Relaxed crystal structures

Cr5Al8 (R3m), relaxed in r2SCAN:
{"group": "R3m", "cell": {"a": 13.001, "c": 7.945}, "sites": [["Cr", "3a", 0, 0, 0], ["Cr", "9b", 0.074, 0.926, 0.7441], ["Cr", "9b", 0.1172, 0.8828, 0.0646], ["Cr", "9b", 0.2186, 0.7814, 0.5845], ["Al", "3a", 0, 0, 0.4977], ["Al", "9b", 0.1169, 0.8831, 0.4292], ["Al", "9b", 0.2157, 0.7843, 0.2439], ["Al", "9b", 0.2527, 0.7473, 0.9033], ["Al", "18c", 0.0074, 0.3786, 0.4702]]}
